Relaxed structures from a DFT study of a single Rh adatom on Rh(111) with Pb in a quarter of its top layer

They can include metastable forms and reference structures, such as a clean host or a free molecule. Learned potentials proposed many of the starting structures, and made any amorphous part.

A clean slab (Pb4Rh60, net moment 4.3 μB), relaxed in r2SCAN+rVV10 with the first 32 atoms held:
64
Lattice="10.7147 0 0 5.3573 9.2792 0 0 0 22.1" pbc="T T F"
Rh 1.34 0.773 2
Rh 4.018 0.773 2
Rh 6.697 0.773 2
Rh 9.376 0.773 2
Rh 2.679 3.093 2
Rh 5.357 3.093 2
Rh 8.036 3.093 2
Rh 10.715 3.093 2
Rh 4.018 5.413 2
Rh 6.697 5.413 2
Rh 9.376 5.413 2
Rh 12.054 5.413 2
Rh 5.358 7.732 2
Rh 8.036 7.732 2
Rh 10.715 7.732 2
Rh 13.393 7.732 2
Rh 2.679 1.546 4.187
Rh 5.358 1.546 4.187
Rh 8.036 1.546 4.187
Rh 10.715 1.546 4.187
Rh 4.018 3.866 4.187
Rh 6.697 3.866 4.187
Rh 9.376 3.866 4.187
Rh 12.054 3.866 4.187
Rh 5.357 6.186 4.187
Rh 8.036 6.186 4.187
Rh 10.715 6.186 4.187
Rh 13.393 6.186 4.187
Rh 6.697 8.506 4.187
Rh 9.376 8.506 4.187
Rh 12.054 8.506 4.187
Rh 14.733 8.506 4.187
Rh 0.006 0.003 6.349
Rh 2.673 0.003 6.349
Rh 5.364 0.003 6.349
Rh 8.03 0.003 6.349
Rh 1.34 2.313 6.349
Rh 6.697 2.313 6.349
Rh 2.685 4.643 6.349
Rh 5.352 4.643 6.349
Rh 8.042 4.643 6.349
Rh 10.709 4.643 6.349
Rh 4.018 6.952 6.349
Rh 9.376 6.952 6.349
Rh 4.018 2.32 6.35
Rh 9.376 2.32 6.35
Rh 6.697 6.959 6.35
Rh 12.054 6.959 6.35
Rh 4.018 0.781 8.485
Rh 9.376 0.781 8.485
Rh 2.686 3.089 8.485
Rh 5.351 3.089 8.485
Rh 8.043 3.089 8.485
Rh 10.708 3.089 8.485
Rh 6.697 5.42 8.485
Rh 12.054 5.42 8.485
Rh 5.364 7.728 8.485
Rh 8.029 7.728 8.485
Rh 10.722 7.728 8.485
Rh 13.387 7.728 8.485
Pb 1.34 0.773 9.27
Pb 6.697 0.773 9.27
Pb 4.018 5.413 9.27
Pb 9.376 5.413 9.27

A clean slab (Pb4Rh60), relaxed in PBEsol with the first 32 atoms held:
64
Lattice="10.692 0 0 5.346 9.2596 0 0 0 22.0534" pbc="T T F"
Rh 1.337 0.771 1.996
Rh 4.01 0.771 1.996
Rh 6.683 0.771 1.996
Rh 9.356 0.771 1.996
Rh 2.673 3.086 1.996
Rh 5.346 3.086 1.996
Rh 8.019 3.086 1.996
Rh 10.692 3.086 1.996
Rh 4.01 5.401 1.996
Rh 6.683 5.401 1.996
Rh 9.356 5.401 1.996
Rh 12.029 5.401 1.996
Rh 5.346 7.716 1.996
Rh 8.019 7.716 1.996
Rh 10.692 7.716 1.996
Rh 13.365 7.716 1.996
Rh 2.673 1.543 4.178
Rh 5.346 1.543 4.178
Rh 8.019 1.543 4.178
Rh 10.692 1.543 4.178
Rh 4.01 3.858 4.178
Rh 6.683 3.858 4.178
Rh 9.356 3.858 4.178
Rh 12.029 3.858 4.178
Rh 5.346 6.173 4.178
Rh 8.019 6.173 4.178
Rh 10.692 6.173 4.178
Rh 13.365 6.173 4.178
Rh 6.683 8.488 4.178
Rh 9.356 8.488 4.178
Rh 12.029 8.488 4.178
Rh 14.702 8.488 4.178
Rh 0.005 0.003 6.333
Rh 2.668 0.003 6.333
Rh 5.351 0.003 6.333
Rh 8.014 0.003 6.333
Rh 1.337 2.309 6.333
Rh 4.01 2.315 6.337
Rh 6.683 2.309 6.333
Rh 9.356 2.315 6.337
Rh 2.678 4.632 6.333
Rh 5.341 4.632 6.333
Rh 8.024 4.632 6.333
Rh 10.688 4.632 6.333
Rh 4.01 6.939 6.333
Rh 6.683 6.944 6.337
Rh 9.356 6.939 6.333
Rh 12.029 6.944 6.337
Rh 4.01 0.779 8.465
Rh 9.356 0.779 8.465
Rh 2.68 3.082 8.465
Rh 5.34 3.082 8.465
Rh 8.026 3.082 8.465
Rh 10.686 3.082 8.465
Rh 6.683 5.409 8.465
Rh 12.029 5.409 8.465
Rh 5.353 7.712 8.465
Rh 8.012 7.712 8.465
Rh 10.699 7.712 8.465
Rh 13.358 7.712 8.465
Pb 1.337 0.771 9.231
Pb 6.683 0.771 9.231
Pb 4.01 5.401 9.231
Pb 9.356 5.401 9.231

A clean slab (Pb4Rh60), relaxed in RPBE with the first 32 atoms held:
64
Lattice="10.9002 0 0 5.4501 9.4399 0 0 0 22.4828" pbc="T T F"
Rh 1.363 0.786 2.035
Rh 4.088 0.786 2.035
Rh 6.813 0.786 2.035
Rh 9.538 0.786 2.035
Rh 2.725 3.146 2.035
Rh 5.45 3.146 2.035
Rh 8.175 3.146 2.035
Rh 10.9 3.146 2.035
Rh 4.088 5.506 2.035
Rh 6.813 5.506 2.035
Rh 9.538 5.506 2.035
Rh 12.263 5.506 2.035
Rh 5.45 7.866 2.035
Rh 8.175 7.866 2.035
Rh 10.9 7.866 2.035
Rh 13.626 7.866 2.035
Rh 2.725 1.573 4.26
Rh 5.45 1.573 4.26
Rh 8.175 1.573 4.26
Rh 10.901 1.573 4.26
Rh 4.088 3.933 4.26
Rh 6.813 3.933 4.26
Rh 9.538 3.933 4.26
Rh 12.263 3.933 4.26
Rh 5.45 6.293 4.26
Rh 8.175 6.293 4.26
Rh 10.9 6.293 4.26
Rh 13.626 6.293 4.26
Rh 6.813 8.653 4.26
Rh 9.538 8.653 4.26
Rh 12.263 8.653 4.26
Rh 14.988 8.653 4.26
Rh 0.005 0.003 6.453
Rh 2.72 0.003 6.453
Rh 5.456 0.003 6.453
Rh 8.17 0.003 6.453
Rh 1.363 2.354 6.453
Rh 4.088 2.36 6.459
Rh 6.813 2.354 6.453
Rh 9.538 2.36 6.459
Rh 2.731 4.723 6.453
Rh 5.445 4.723 6.453
Rh 8.181 4.723 6.453
Rh 10.895 4.723 6.453
Rh 4.088 7.074 6.453
Rh 6.813 7.08 6.459
Rh 9.538 7.074 6.453
Rh 12.263 7.08 6.459
Rh 4.088 0.794 8.626
Rh 9.538 0.794 8.626
Rh 2.732 3.142 8.626
Rh 5.443 3.142 8.626
Rh 8.182 3.142 8.626
Rh 10.894 3.142 8.626
Rh 6.813 5.514 8.626
Rh 12.263 5.514 8.626
Rh 5.457 7.862 8.626
Rh 8.168 7.862 8.626
Rh 10.907 7.862 8.626
Rh 13.619 7.862 8.626
Pb 1.363 0.786 9.48
Pb 6.813 0.786 9.48
Pb 4.088 5.506 9.48
Pb 9.538 5.506 9.48
